Relaxed point defects in Nb12WO33 (C2)

Each is one defect in a periodic cell, named by the atoms that it adds and removes. Nearby atoms may have rearranged, and its site needn't be the most stable one. Unless it was free, the lattice is the bulk crystal's, which may come from another functional.

W in place of one O atom (Nb36O98W4, charge +2), loosely relaxed in r2SCAN:
138
Lattice="0 11.466 0 -11.2161 5.733 -0.0148 1.3762 5.733 14.8926" pbc="T T T"
O -3.163 5.706 0
W -11.205 6.658 -0.016
O -3.461 1.885 0.127
O -3.441 9.549 0.125
O -9.678 5.716 0.278
O -9.699 9.518 0.278
O -9.702 13.421 0.28
W -5.227 5.739 0.487
Nb -3.256 3.775 0.612
Nb -3.262 7.64 0.611
Nb -3.419 11.44 0.657
O -5.263 3.918 1.156
O -5.264 7.566 1.155
O -5.218 11.444 1.229
O -0.286 1.911 1.434
O -0.28 5.749 1.408
O -0.259 9.662 1.428
O -7.071 5.711 1.514
O -7.202 9.54 1.521
O -7.18 13.356 1.508
Nb -7.159 7.701 2.098
Nb -6.984 11.442 2.06
Nb -7.152 15.18 2.103
O -2.638 3.878 2.308
O -2.631 7.603 2.306
O -2.585 11.484 2.284
O -9.009 7.563 2.537
O -8.951 11.488 2.531
O -8.995 15.373 2.547
O 0.06 3.864 3.387
O 0.053 7.686 3.372
Nb -10.58 11.521 3.39
O 0.033 11.506 3.449
Nb -10.665 7.697 3.457
Nb -10.663 15.341 3.459
O -6.433 7.69 3.721
O -6.418 15.16 3.722
O -6.451 11.438 3.762
O -1.547 5.768 4.018
O -1.569 9.583 4.001
O -1.568 13.419 4.006
Nb -2.046 3.878 4.31
Nb -2.049 7.664 4.303
Nb -2.083 11.503 4.264
O -3.796 7.64 4.819
O -3.826 11.477 4.762
O -3.794 15.317 4.824
O -10.012 11.507 5.141
O -10.036 7.699 5.162
O -10.04 15.305 5.164
O -5.712 5.683 5.368
O -5.671 9.497 5.475
O -5.66 13.331 5.494
Nb -5.622 7.509 5.682
Nb -5.616 11.334 5.708
Nb -5.615 15.167 5.694
O -1.224 3.85 6.012
O -1.222 7.684 6.007
O -1.303 11.497 6.028
O -7.518 7.636 6.312
O -7.517 15.302 6.306
O -7.489 11.47 6.38
Nb -9.21 11.492 7.011
Nb -9.192 15.316 7.048
Nb -9.196 19.132 7.047
O -9.73 9.582 7.123
O -9.733 13.408 7.122
O -9.737 17.226 7.108
O -4.924 7.55 7.438
O -4.808 11.402 7.414
O -4.92 15.277 7.449
O -0.148 5.761 7.724
O -0.141 9.584 7.742
O -0.145 13.405 7.735
Nb -0.656 3.848 7.881
Nb -0.659 7.671 7.874
Nb -0.682 11.491 7.855
O -2.357 7.636 8.547
O -2.352 15.307 8.557
O -2.315 11.463 8.685
O -8.731 11.503 8.88
O -8.641 15.309 8.875
O -8.651 19.147 8.878
Nb -4.232 7.506 9.228
Nb -4.229 15.155 9.234
Nb -4.238 11.328 9.252
O -4.15 13.326 9.441
O -4.155 9.496 9.457
O -4.198 17.146 9.468
O 0.163 7.669 9.719
O 0.237 11.514 9.678
O 0.172 15.332 9.722
O -6.148 11.484 9.838
O -6.076 7.68 10.032
O -6.075 15.272 10.04
Nb -7.824 11.507 10.559
Nb -7.806 15.316 10.613
Nb -7.805 19.16 10.609
O -8.286 17.232 10.845
O -8.286 9.597 10.87
O -8.293 13.405 10.878
O -3.417 7.595 11.146
O -3.415 15.268 11.149
O -3.766 11.443 11.283
Nb 0.781 11.517 11.426
Nb 0.737 7.691 11.472
O -9.908 11.508 11.494
O -9.909 15.32 11.472
Nb 0.741 15.341 11.477
O -9.903 19.157 11.495
O -0.883 11.471 12.252
O -0.882 7.686 12.352
O -0.873 15.273 12.357
O -6.953 11.475 12.459
O -7.23 15.308 12.566
O -7.236 19.09 12.563
Nb -2.835 7.617 12.84
Nb -2.76 11.446 12.791
Nb -2.834 15.276 12.844
O -2.708 9.548 13.349
O -9.519 13.383 13.447
O -2.698 13.355 13.35
O -9.541 17.209 13.431
O -2.621 17.185 13.359
O -9.474 21.129 13.427
O -4.619 15.305 13.687
O -4.627 19.075 13.677
Nb -6.511 11.421 14.225
Nb -6.412 15.261 14.194
Nb -6.415 19.047 14.19
O -0.019 9.435 14.601
O -0.028 13.442 14.568
O -0.094 17.191 14.593
O -6.35 13.341 14.714
O -6.348 21.012 14.706
O -6.424 17.175 14.759
W -9.796 16.208 14.865
W -9.776 20.141 14.868

W in place of one O atom (Nb36O98W4, charge +4), loosely relaxed in r2SCAN:
138
Lattice="0 11.466 0 -11.2161 5.733 -0.0148 1.3762 5.733 14.8926" pbc="T T T"
O -3.371 5.724 0.02
W -11.205 14.373 -0.015
O -3.457 1.921 0.091
O -3.436 9.557 0.141
O -9.762 9.584 0.271
O -9.775 13.34 0.255
Nb -3.394 11.459 0.649
Nb -3.438 3.805 0.655
Nb -3.404 7.635 0.684
O -5.23 3.865 1.163
O -5.199 7.601 1.194
O -5.19 11.497 1.196
O -0.352 5.767 1.42
O -0.224 9.677 1.432
O -0.197 1.866 1.453
O -7.234 5.716 1.481
O -7.156 9.544 1.545
O -7.207 13.398 1.491
Nb -6.982 11.468 1.974
Nb -6.982 7.624 2.061
Nb -6.986 15.263 2.07
O -2.662 3.844 2.316
O -2.607 7.653 2.327
O -2.57 11.513 2.288
O -8.948 11.486 2.516
O -8.91 7.66 2.595
O -8.92 15.336 2.58
Nb -10.608 11.523 3.275
O 0.071 3.861 3.374
Nb -10.552 7.702 3.436
O 0.081 7.685 3.362
Nb -10.573 15.347 3.397
O 0.102 11.509 3.489
O -6.363 7.481 3.744
O -6.415 11.546 3.696
O -6.34 15.233 3.746
O -1.549 5.762 4.015
O -1.528 9.593 4.019
O -1.527 13.409 4.038
Nb -2.038 11.496 4.236
Nb -2.03 3.855 4.253
Nb -2.011 7.675 4.292
O -3.775 11.429 4.812
O -3.736 7.659 4.89
O -3.735 15.262 4.918
O -10.062 11.503 5.104
O -10.009 7.724 5.2
O -10.041 15.262 5.179
O -5.715 9.459 5.308
Nb -5.649 11.271 5.525
O -5.56 5.661 5.579
O -5.586 13.284 5.582
Nb -5.575 7.486 5.679
Nb -5.581 15.111 5.698
O -1.182 3.874 6.018
O -1.168 7.662 6.027
O -1.309 11.486 6.066
O -7.522 11.43 6.199
O -7.509 15.291 6.246
O -7.461 7.601 6.371
Nb -9.24 11.481 6.819
Nb -9.181 15.291 6.961
Nb -9.161 19.115 7.032
O -9.736 17.207 7.126
O -9.717 9.585 7.163
O -9.677 13.385 7.179
O -4.988 11.195 7.428
O -4.882 7.805 7.478
O -5.057 15.198 7.555
Nb -0.619 3.829 7.822
O -0.107 5.753 7.755
O -0.118 9.566 7.769
Nb -0.646 11.475 7.826
O -0.128 13.39 7.77
Nb -0.649 7.657 7.878
O -2.353 7.692 8.611
O -2.374 15.202 8.551
O -8.346 11.472 8.716
O -2.303 11.501 8.778
O -8.44 15.32 8.837
O -8.67 19.151 8.896
Nb -4.207 11.338 9.072
Nb -4.24 7.695 9.247
Nb -4.163 15.36 9.215
O -4.531 13.272 9.414
O -4.376 17.182 9.388
O 0.294 11.445 9.648
O 0.255 7.633 9.704
O 0.178 15.379 9.719
O -4.368 9.581 9.751
O -6.095 7.595 10.047
O -5.977 14.847 10.332
Nb -7.963 11.408 10.462
Nb -7.851 15.344 10.605
Nb -7.817 19.114 10.61
O -8.243 9.54 10.946
W -5.756 12.865 10.919
O -8.007 13.38 10.943
O -8.301 17.215 10.869
O -3.421 7.507 11.135
O -3.412 15.163 11.13
O -9.789 11.525 11.443
Nb 0.695 11.499 11.415
O -9.85 15.283 11.382
O -9.996 19.122 11.441
Nb 0.708 7.684 11.493
O -4.069 11.925 11.469
Nb 0.714 15.305 11.476
O -1.078 11.434 12.032
O -0.918 7.654 12.279
O -6.535 11.728 12.277
O -0.901 15.365 12.323
O -7.261 15.371 12.618
O -7.295 19.051 12.585
Nb -2.9 7.628 12.858
Nb -2.847 11.5 12.899
Nb -2.859 15.286 12.864
O -2.688 9.563 13.275
O -2.59 13.396 13.392
O -9.584 13.494 13.407
O -9.705 17.189 13.38
O -2.665 17.189 13.373
O -9.554 21.036 13.389
O -4.654 15.245 13.631
O -4.675 19.118 13.644
O -4.515 11.441 13.978
Nb -6.45 15.274 14.237
Nb -6.473 19.084 14.209
Nb -6.321 11.447 14.28
O -0.088 13.419 14.644
O -0.102 17.224 14.563
O -0.107 9.466 14.655
O -6.463 21.021 14.684
W -9.832 12.436 14.819
O -6.438 13.369 14.766
O -6.393 17.191 14.781
W 1.33 10.49 14.876
O -8.348 11.437 14.875

W in place of one O atom (Nb36O98W4, charge +6), loosely relaxed in r2SCAN:
138
Lattice="0 11.466 0 -11.2161 5.733 -0.0148 1.3762 5.733 14.8926" pbc="T T T"
O -3.48 1.917 0.077
O -3.466 9.544 0.099
O -9.807 13.334 0.246
O -9.789 9.594 0.293
Nb -3.414 11.449 0.623
Nb -3.438 3.791 0.668
Nb -3.407 7.626 0.68
O -5.239 3.879 1.151
O -5.2 7.588 1.187
O -5.193 11.494 1.21
O -0.372 5.776 1.427
O -0.235 9.669 1.429
O -0.205 1.872 1.451
O -7.231 5.715 1.48
O -7.21 13.4 1.513
O -7.143 9.548 1.564
Nb -6.979 11.471 2.005
Nb -6.978 7.633 2.067
Nb -6.965 15.254 2.096
O -2.558 11.498 2.25
O -2.678 3.846 2.329
O -2.605 7.644 2.318
O -8.954 11.48 2.479
O -8.903 7.657 2.595
O -8.91 15.35 2.579
Nb -10.591 11.521 3.282
O 0.087 3.862 3.386
Nb -10.543 7.7 3.435
O 0.1 7.684 3.369
Nb -10.565 15.349 3.377
O 0.112 11.507 3.475
O -6.439 11.529 3.737
O -6.354 7.465 3.755
O -6.315 15.22 3.77
O -1.517 5.76 4.021
O -1.522 9.589 4.005
O -1.519 13.409 4.034
Nb -2.039 11.493 4.183
Nb -2.009 3.857 4.267
Nb -1.992 7.671 4.285
O -3.762 11.428 4.769
O -3.717 7.609 4.894
O -3.715 15.28 4.941
O -9.96 11.511 5.098
O -9.99 7.711 5.201
O -10.024 15.27 5.177
O -5.662 9.447 5.321
Nb -5.616 11.25 5.543
Nb -5.554 7.457 5.648
O -5.537 13.26 5.601
O -5.583 5.636 5.652
Nb -5.539 15.08 5.717
O -1.175 3.875 6.032
O -1.147 7.678 6.021
O -1.284 11.471 6.047
O -7.479 15.223 6.247
O -7.44 11.399 6.331
O -7.431 7.641 6.374
Nb -9.202 11.464 6.83
Nb -9.156 15.257 6.917
Nb -9.127 19.139 7.013
O -9.685 17.206 7.125
O -9.699 9.588 7.166
O -9.644 13.368 7.204
O -4.758 11.175 7.391
O -4.882 7.803 7.48
O -5.061 15.141 7.606
O -0.103 5.744 7.741
Nb -0.522 11.463 7.736
Nb -0.622 3.811 7.841
O -0.069 9.552 7.771
O -0.083 13.399 7.762
Nb -0.623 7.638 7.866
O -2.332 7.723 8.612
O -2.381 15.084 8.568
O -8.38 11.445 8.801
O -2.207 11.564 8.755
O -8.387 15.352 8.831
O -8.65 19.173 8.907
Nb -4.019 11.342 9.043
Nb -4.208 7.703 9.208
Nb -4.16 15.363 9.24
O -4.992 13.088 9.347
O -4.217 17.17 9.348
O 0.301 11.46 9.645
O 0.248 7.623 9.71
O -4.308 9.631 9.709
O 0.199 15.425 9.721
O -6.059 7.568 10.029
Nb -8.015 11.399 10.542
O -5.933 14.997 10.485
Nb -7.879 15.435 10.59
Nb -7.781 19.126 10.59
O -7.816 13.406 10.843
O -8.309 17.258 10.91
O -8.152 9.56 10.98
W -5.818 13.037 11.029
O -3.504 7.521 11.145
O -3.427 14.932 11.106
O -9.847 15.289 11.346
Nb 0.641 11.533 11.415
O -9.789 11.575 11.448
O -4.193 11.988 11.381
O -10.024 19.152 11.441
Nb 0.631 7.731 11.509
Nb 0.666 15.308 11.499
O -1.145 11.458 11.983
O -0.992 7.718 12.272
O -6.626 11.856 12.342
O -0.956 15.384 12.286
O -7.318 15.263 12.647
O -7.292 19.051 12.583
Nb -2.974 7.601 12.865
Nb -2.901 11.466 12.913
Nb -2.923 15.239 12.862
O -2.728 9.579 13.24
O -2.71 17.17 13.338
O -2.62 13.368 13.376
O -9.599 13.511 13.377
O -9.748 17.174 13.37
O -9.57 21.062 13.377
O -4.706 15.236 13.575
O -4.701 19.149 13.689
O -4.564 11.446 13.923
Nb -6.516 19.077 14.226
Nb -6.372 11.443 14.336
Nb -6.505 15.269 14.266
O -0.118 17.238 14.538
O -0.105 13.428 14.619
O -0.122 9.455 14.668
O -6.507 21.025 14.685
W 1.356 6.731 14.819
O -6.45 13.382 14.814
O -6.405 17.187 14.783
W 1.303 10.498 14.885
O -2.014 11.444 14.871
O -8.383 11.458 14.87
W 1.367 14.383 14.878

W in place of one O atom (Nb36O98W4, charge +8), loosely relaxed in r2SCAN:
138
Lattice="0 11.466 0 -11.2161 5.733 -0.0148 1.3762 5.733 14.8926" pbc="T T T"
O -3.41 5.697 0.013
O -3.416 9.537 0.045
O -3.482 1.906 0.083
O -9.808 13.427 0.263
Nb -3.432 3.783 0.676
Nb -3.431 7.586 0.712
Nb -3.427 11.475 0.654
O -5.224 3.846 1.219
O -5.219 7.628 1.199
O -5.209 11.429 1.205
O -0.107 1.888 1.375
O -7.22 5.686 1.445
O -0.264 5.654 1.415
O -0.304 9.726 1.378
O -7.185 9.506 1.516
O -7.223 13.346 1.545
Nb -6.994 15.221 2.049
Nb -6.996 7.571 2.11
Nb -6.976 11.45 2.092
O -2.596 3.832 2.287
O -2.624 7.619 2.34
O -2.579 11.505 2.268
O -8.94 11.402 2.516
O -8.961 15.35 2.461
O -8.893 7.648 2.622
O 0.085 7.675 3.314
Nb -10.579 11.504 3.339
Nb -10.607 15.34 3.275
O 0.079 3.851 3.446
Nb -10.559 7.687 3.453
O 0.088 11.497 3.456
O -6.333 7.447 3.779
O -6.412 11.473 3.786
O -6.441 15.288 3.769
O -1.508 5.75 4.037
O -1.539 9.584 4.002
O -1.521 13.405 4.032
Nb -2.055 11.491 4.216
Nb -2.029 3.853 4.263
Nb -2.01 7.667 4.301
O -3.778 11.464 4.806
O -3.793 15.291 4.767
O -3.727 7.605 4.912
O -9.961 11.542 5.132
O -9.988 15.256 5.076
O -10.009 7.691 5.202
O -5.652 9.482 5.408
O -5.637 13.286 5.564
Nb -5.592 15.107 5.595
Nb -5.565 7.481 5.69
Nb -5.57 11.276 5.695
O -5.601 5.658 5.756
O -1.149 7.678 6.028
O -1.366 3.853 6.116
O -1.324 11.48 6.066
O -7.462 15.243 6.334
O -7.453 7.677 6.377
O -7.451 11.396 6.396
Nb -9.217 15.275 6.801
Nb -9.2 11.463 6.892
Nb -9.145 19.151 7.03
O -9.76 9.587 7.135
O -9.734 17.224 7.082
O -9.66 13.381 7.202
O -4.868 7.836 7.506
O -4.77 11.337 7.511
O -4.8 15.134 7.464
O -0.078 9.57 7.72
O -0.17 5.741 7.767
Nb -0.556 11.473 7.753
O -0.099 13.4 7.784
Nb -0.684 3.797 7.872
Nb -0.61 7.647 7.858
O -2.292 7.827 8.669
O -2.217 11.634 8.821
O -8.548 15.471 8.776
O -8.473 11.417 8.886
O -2.308 14.968 8.879
O -8.644 19.163 8.92
Nb -4.182 15.401 9.142
Nb -4.16 7.753 9.214
Nb -4.015 11.429 9.207
O -4.051 17.198 9.275
O -5.261 13.072 9.52
O 0.326 11.403 9.643
O 0.353 15.433 9.647
O 0.319 7.681 9.699
O -4.287 9.684 9.733
O -6.037 7.54 10.007
O -5.98 15.304 10.167
Nb -7.895 15.435 10.416
Nb -8.143 11.469 10.643
O -7.625 13.415 10.597
Nb -7.739 19.146 10.584
O -8.027 9.618 10.998
O -8.258 17.25 10.979
O -3.595 7.514 11.179
W -5.592 13.446 11.313
Nb 0.712 11.525 11.392
O -9.893 11.564 11.444
O -4.03 12.029 11.369
O -9.759 15.291 11.429
Nb 0.567 15.264 11.44
O -10.017 19.161 11.385
Nb 0.565 7.791 11.511
O -4.04 14.582 11.454
O -1.192 15.293 11.943
O -1.081 11.405 12.002
O -6.495 11.932 12.14
O -1.068 7.835 12.219
O -6.549 14.63 12.478
O -7.297 19.074 12.597
Nb -3.024 7.606 12.88
Nb -2.82 11.459 12.879
Nb -2.895 15.239 13.02
O -2.798 9.576 13.28
O -9.602 13.426 13.304
O -2.623 17.172 13.293
O -9.732 21.043 13.31
O -2.566 13.354 13.42
O -9.783 17.302 13.395
O -4.706 19.045 13.759
O -4.549 11.54 13.869
O -4.565 15.408 13.906
Nb -6.542 19.028 14.24
Nb -6.317 11.409 14.302
Nb -6.393 15.204 14.39
O -0.127 17.251 14.54
O -0.148 9.488 14.557
O -8.36 11.371 14.726
O -0.105 13.377 14.697
O -6.393 20.999 14.685
W 1.305 10.482 14.803
W -9.827 12.413 14.761
O -8.384 15.257 14.798
O -6.504 17.141 14.752
O -6.449 13.317 14.855
W 1.324 14.4 14.856

W in place of one O atom (Nb36O98W4, charge +3, atomic moments summing to 1 μB), loosely relaxed in r2SCAN:
138
Lattice="0 11.466 0 -11.2161 5.733 -0.0148 1.3762 5.733 14.8926" pbc="T T T"
W -0.005 0.916 0.008
O -3.276 5.638 0.034
W -11.162 14.375 -0.009
O -3.39 9.513 0.111
O -3.498 1.858 0.155
O -9.688 5.702 0.281
O -9.71 9.552 0.285
O -9.671 13.454 0.297
W -5.284 5.92 0.421
Nb -3.194 3.667 0.611
Nb -3.253 7.623 0.65
Nb -3.427 11.369 0.668
O -5.156 4.154 1.141
O -5.288 7.715 1.174
O -5.214 11.412 1.23
O -0.311 1.919 1.424
O -0.282 5.762 1.401
O -0.265 9.656 1.422
O -7.046 5.777 1.497
O -7.263 9.595 1.526
O -7.089 13.409 1.478
Nb -7.171 7.758 2.109
Nb -7.002 11.486 2.054
Nb -7.127 15.233 2.076
O -2.59 3.743 2.294
O -2.573 11.438 2.276
O -2.662 7.571 2.352
O -9.028 7.573 2.515
O -8.958 11.568 2.513
O -8.954 15.392 2.55
O 0.069 3.87 3.38
O 0.051 7.69 3.363
Nb -10.585 11.531 3.387
O 0.04 11.5 3.443
Nb -10.663 7.699 3.464
Nb -10.646 15.343 3.458
O -6.466 7.736 3.738
O -6.365 15.172 3.679
O -6.47 11.451 3.756
O -1.546 5.761 4.004
O -1.554 9.578 4.011
O -1.555 13.407 4.023
Nb -2.029 3.88 4.334
Nb -2.044 7.669 4.333
Nb -2.08 11.502 4.265
O -3.833 11.482 4.727
O -3.784 15.335 4.81
O -3.786 7.657 4.862
O -10.007 11.507 5.135
O -10.026 7.704 5.16
O -10.03 15.295 5.159
O -5.722 5.687 5.317
O -5.669 9.5 5.489
O -5.659 13.343 5.48
Nb -5.634 7.5 5.672
Nb -5.615 11.336 5.685
Nb -5.613 15.174 5.682
O -1.22 3.841 6.025
O -1.188 7.66 6.012
O -1.327 11.481 6.039
O -7.518 7.631 6.327
O -7.512 15.311 6.298
O -7.481 11.475 6.387
Nb -9.211 11.491 6.99
O -9.728 9.58 7.129
O -9.723 13.407 7.13
Nb -9.185 15.316 7.054
O -9.746 17.222 7.101
Nb -9.197 19.129 7.057
O -4.945 7.485 7.438
O -4.782 11.412 7.384
O -4.903 15.295 7.433
O -0.142 5.756 7.731
O -0.139 9.577 7.744
O -0.147 13.4 7.743
Nb -0.65 3.845 7.903
Nb -0.653 7.665 7.891
Nb -0.687 11.485 7.851
O -2.361 7.614 8.532
O -2.346 15.302 8.576
O -2.302 11.448 8.713
O -8.751 11.508 8.878
O -8.644 15.322 8.88
O -8.654 19.144 8.885
Nb -4.24 7.475 9.207
Nb -4.245 11.306 9.215
Nb -4.233 15.138 9.22
O -4.169 9.471 9.414
O -4.169 13.307 9.41
O -4.198 17.121 9.51
O 0.156 7.669 9.74
O 0.255 11.507 9.678
O 0.17 15.335 9.738
O -6.153 11.46 9.824
O -6.069 7.671 10.044
O -6.078 15.248 10.038
Nb -7.836 11.498 10.526
Nb -7.802 15.307 10.617
Nb -7.798 19.161 10.611
O -8.299 9.598 10.874
O -8.302 13.403 10.888
O -8.285 17.234 10.855
O -3.388 7.581 11.117
O -3.425 15.176 11.164
O -3.756 11.407 11.261
Nb 0.797 11.52 11.412
Nb 0.744 7.686 11.485
O -9.918 11.501 11.521
O -9.913 15.323 11.5
Nb 0.733 15.331 11.493
O -9.896 19.158 11.498
O -0.885 11.524 12.254
O -0.87 7.67 12.385
O -6.963 11.489 12.441
O -0.891 15.177 12.367
O -7.232 15.336 12.57
O -7.236 19.129 12.569
Nb -2.827 7.558 12.804
Nb -2.746 11.365 12.753
Nb -2.844 15.204 12.852
O -2.695 9.502 13.337
O -2.629 17.133 13.342
O -9.518 17.245 13.441
O -2.819 13.262 13.465
O -9.524 13.399 13.479
O -9.511 21.112 13.451
O -4.616 15.313 13.712
O -4.61 19.076 13.652
Nb -6.554 11.459 14.198
Nb -6.411 15.3 14.195
Nb -6.392 19.089 14.179
O -0.053 9.482 14.568
O -0.034 13.375 14.609
O -0.128 17.221 14.578
O -6.291 9.591 14.701
O -6.377 13.374 14.708
O -6.42 17.217 14.754
W -9.794 16.234 14.856

W in place of one O atom (Nb36O98W4, charge +5, atomic moments summing to 0.9 μB), loosely relaxed in r2SCAN:
138
Lattice="0 11.466 0 -11.2161 5.733 -0.0148 1.3762 5.733 14.8926" pbc="T T T"
O -3.383 5.721 -0.003
O -3.469 1.921 0.084
O -3.453 9.552 0.12
O -9.776 9.59 0.288
O -9.792 13.334 0.254
Nb -3.407 11.454 0.627
Nb -3.435 3.802 0.66
Nb -3.405 7.63 0.68
O -5.234 3.875 1.159
O -5.2 7.595 1.192
O -5.19 11.496 1.21
O -0.361 5.773 1.427
O -0.227 9.67 1.434
O -0.202 1.868 1.451
O -7.233 5.717 1.483
O -7.207 13.397 1.509
O -7.149 9.547 1.553
Nb -6.978 11.471 1.999
Nb -6.981 7.632 2.06
Nb -6.973 15.258 2.079
O -2.666 3.849 2.32
O -2.605 7.647 2.322
O -2.556 11.502 2.257
O -8.951 11.48 2.492
O -8.907 7.658 2.591
O -8.913 15.343 2.584
Nb -10.594 11.52 3.283
O 0.083 3.861 3.382
Nb -10.547 7.698 3.433
O 0.095 7.682 3.37
Nb -10.565 15.346 3.394
O 0.108 11.505 3.48
O -6.363 7.486 3.748
O -6.429 11.539 3.726
O -6.332 15.224 3.758
O -1.524 5.761 4.018
O -1.526 9.588 4.011
O -1.524 13.408 4.031
Nb -2.041 11.493 4.193
Nb -2.014 3.856 4.263
Nb -2.001 7.67 4.285
O -3.77 11.435 4.77
O -3.726 7.62 4.892
O -3.728 15.282 4.915
O -9.989 11.504 5.101
O -9.998 7.709 5.199
O -10.026 15.267 5.183
O -5.674 9.458 5.312
Nb -5.624 11.264 5.546
O -5.596 5.653 5.609
O -5.552 13.272 5.603
Nb -5.567 7.474 5.654
Nb -5.555 15.097 5.695
O -1.184 3.869 6.025
O -1.159 7.671 6.023
O -1.301 11.474 6.052
O -7.467 11.408 6.286
O -7.49 15.238 6.252
O -7.446 7.64 6.37
Nb -9.215 11.463 6.833
Nb -9.16 15.261 6.948
Nb -9.143 19.134 7.02
O -9.705 17.202 7.124
O -9.709 9.585 7.167
O -9.661 13.367 7.197
O -4.806 11.184 7.399
O -4.89 7.808 7.479
O -5.047 15.203 7.563
O -0.122 5.74 7.748
Nb -0.646 3.81 7.847
O -0.087 9.551 7.767
Nb -0.553 11.462 7.756
O -0.102 13.393 7.76
Nb -0.642 7.639 7.872
O -2.349 7.724 8.611
O -2.392 15.094 8.564
O -8.357 11.452 8.767
O -2.233 11.529 8.763
O -8.413 15.336 8.841
O -8.659 19.153 8.9
Nb -4.064 11.363 9.054
Nb -4.234 7.718 9.223
Nb -4.193 15.365 9.232
O -4.858 13.171 9.345
O -4.258 17.18 9.355
O 0.291 11.455 9.647
O 0.244 7.624 9.706
O -4.356 9.63 9.714
O 0.184 15.401 9.722
O -6.078 7.565 10.038
O -5.936 14.963 10.429
Nb -7.987 11.401 10.514
Nb -7.852 15.386 10.604
Nb -7.804 19.11 10.601
O -7.902 13.401 10.908
O -8.314 17.234 10.895
O -8.213 9.545 10.955
W -5.815 12.937 11.005
O -3.477 7.536 11.141
O -3.397 15.03 11.107
Nb 0.669 11.513 11.413
O -9.787 11.555 11.444
O -4.102 11.967 11.41
O -9.856 15.285 11.366
O -10.012 19.136 11.444
Nb 0.66 7.713 11.502
Nb 0.692 15.306 11.491
O -1.111 11.445 12.012
O -0.963 7.69 12.275
O -6.614 11.75 12.317
O -0.921 15.379 12.314
O -7.311 15.335 12.645
O -7.291 19.058 12.584
Nb -2.946 7.621 12.861
Nb -2.875 11.486 12.895
Nb -2.891 15.26 12.855
O -2.71 9.575 13.259
O -2.693 17.182 13.35
O -2.604 13.385 13.386
O -9.593 13.504 13.391
O -9.73 17.184 13.379
O -9.558 21.05 13.387
O -4.686 15.244 13.588
O -4.691 19.139 13.675
O -4.547 11.446 13.936
Nb -6.498 19.08 14.222
Nb -6.35 11.44 14.315
Nb -6.478 15.275 14.252
O -0.11 17.23 14.546
O -0.096 13.424 14.634
O -0.114 9.461 14.663
O -6.487 21.019 14.701
W 1.368 6.719 14.825
O -6.445 13.375 14.787
O -6.397 17.191 14.785
W 1.317 10.496 14.884
O -8.369 11.45 14.875
W -9.838 20.11 14.873

W in place of one O atom (Nb36O98W4, charge +7, atomic moments summing to 0.9 μB), loosely relaxed in r2SCAN:
138
Lattice="0 11.466 0 -11.2161 5.733 -0.0148 1.3762 5.733 14.8926" pbc="T T T"
O -3.405 5.702 0.019
O -3.482 1.909 0.081
O -3.401 9.535 0.057
O -9.818 13.428 0.265
Nb -3.427 11.461 0.636
Nb -3.428 3.79 0.659
Nb -3.427 7.595 0.7
O -5.224 3.845 1.203
O -5.214 7.628 1.206
O -5.206 11.45 1.205
O -0.109 1.905 1.392
O -7.234 5.694 1.448
O -0.272 5.671 1.426
O -0.324 9.708 1.396
O -7.178 9.511 1.549
O -7.222 13.359 1.536
Nb -6.992 15.242 2.029
Nb -6.99 7.57 2.104
Nb -6.976 11.45 2.081
O -2.6 3.838 2.279
O -2.616 7.624 2.332
O -2.577 11.5 2.26
O -8.941 11.431 2.522
O -8.962 15.337 2.471
O -8.889 7.661 2.636
O 0.086 7.675 3.33
Nb -10.573 11.51 3.348
Nb -10.604 15.34 3.28
O 0.085 3.856 3.444
O 0.095 11.5 3.45
Nb -10.553 7.691 3.454
O -6.334 7.419 3.779
O -6.41 11.469 3.777
O -6.431 15.31 3.75
O -1.51 5.752 4.032
O -1.539 9.585 4.004
O -1.523 13.408 4.022
Nb -2.024 3.855 4.249
Nb -2.051 11.492 4.196
Nb -2.009 7.668 4.289
O -3.769 11.456 4.805
O -3.787 15.292 4.759
O -3.728 7.603 4.905
O -9.951 11.538 5.142
O -9.999 15.258 5.086
O -10.015 7.693 5.209
O -5.655 9.473 5.39
O -5.628 13.278 5.534
Nb -5.589 15.098 5.575
Nb -5.562 7.47 5.686
Nb -5.567 11.264 5.682
O -5.589 5.649 5.773
O -1.149 7.673 6.02
O -1.299 11.486 6.046
O -1.338 3.855 6.095
O -7.461 15.226 6.315
O -7.453 7.668 6.364
O -7.44 11.4 6.392
Nb -9.208 15.261 6.806
Nb -9.185 11.462 6.903
Nb -9.138 19.146 7.03
O -9.732 9.587 7.142
O -9.711 17.215 7.081
O -9.652 13.376 7.206
O -4.8 15.123 7.433
O -4.889 7.831 7.508
O -4.777 11.319 7.495
O -0.08 9.559 7.716
Nb -0.531 11.466 7.733
O -0.144 5.741 7.764
O -0.089 13.4 7.775
Nb -0.667 3.801 7.858
Nb -0.624 7.639 7.856
O -2.312 7.755 8.642
O -2.188 11.598 8.786
O -2.296 15.019 8.838
O -8.561 15.451 8.783
O -8.443 11.429 8.896
O -8.642 19.155 8.92
Nb -4.193 15.335 9.125
Nb -4.187 7.709 9.22
Nb -3.984 11.424 9.177
O -4.136 17.16 9.296
O -4.932 13.185 9.493
O 0.323 11.412 9.642
O 0.284 7.685 9.71
O -4.274 9.661 9.713
O 0.34 15.422 9.653
O -6.05 7.562 10.039
O -6.013 15.273 10.163
Nb -7.908 15.423 10.428
O -7.65 13.406 10.63
Nb -7.76 19.131 10.601
Nb -8.158 11.455 10.671
O -8.09 9.6 11.004
O -8.268 17.243 10.982
O -3.562 7.499 11.173
W -5.642 13.472 11.298
Nb 0.689 11.518 11.4
O -9.915 11.566 11.448
O -4.06 11.989 11.391
O -4.026 14.669 11.449
O -9.785 15.292 11.432
Nb 0.574 15.26 11.446
O -10.028 19.151 11.402
Nb 0.561 7.788 11.521
O -1.093 11.413 12.008
O -1.172 15.3 11.978
O -6.546 11.889 12.153
O -1.059 7.836 12.254
O -6.579 14.718 12.509
O -7.31 19.082 12.607
Nb -3.021 7.603 12.884
Nb -2.857 11.464 12.864
Nb -2.93 15.233 12.982
O -2.798 9.578 13.273
O -9.571 13.432 13.3
O -2.632 17.174 13.305
O -9.732 21.059 13.322
O -2.586 13.356 13.413
O -9.775 17.289 13.392
O -4.718 19.063 13.74
O -4.555 11.519 13.906
O -4.553 15.4 13.96
Nb -6.545 19.046 14.249
Nb -6.336 11.43 14.256
Nb -6.392 15.218 14.38
O -0.117 17.267 14.547
O -0.136 9.476 14.567
O -0.102 13.37 14.678
O -6.418 21.017 14.679
W 1.305 10.491 14.818
O -8.377 11.377 14.776
W -9.825 12.438 14.769
O -6.502 17.155 14.76
O -6.462 13.32 14.857
W 1.316 14.402 14.862
O -8.388 15.273 14.851
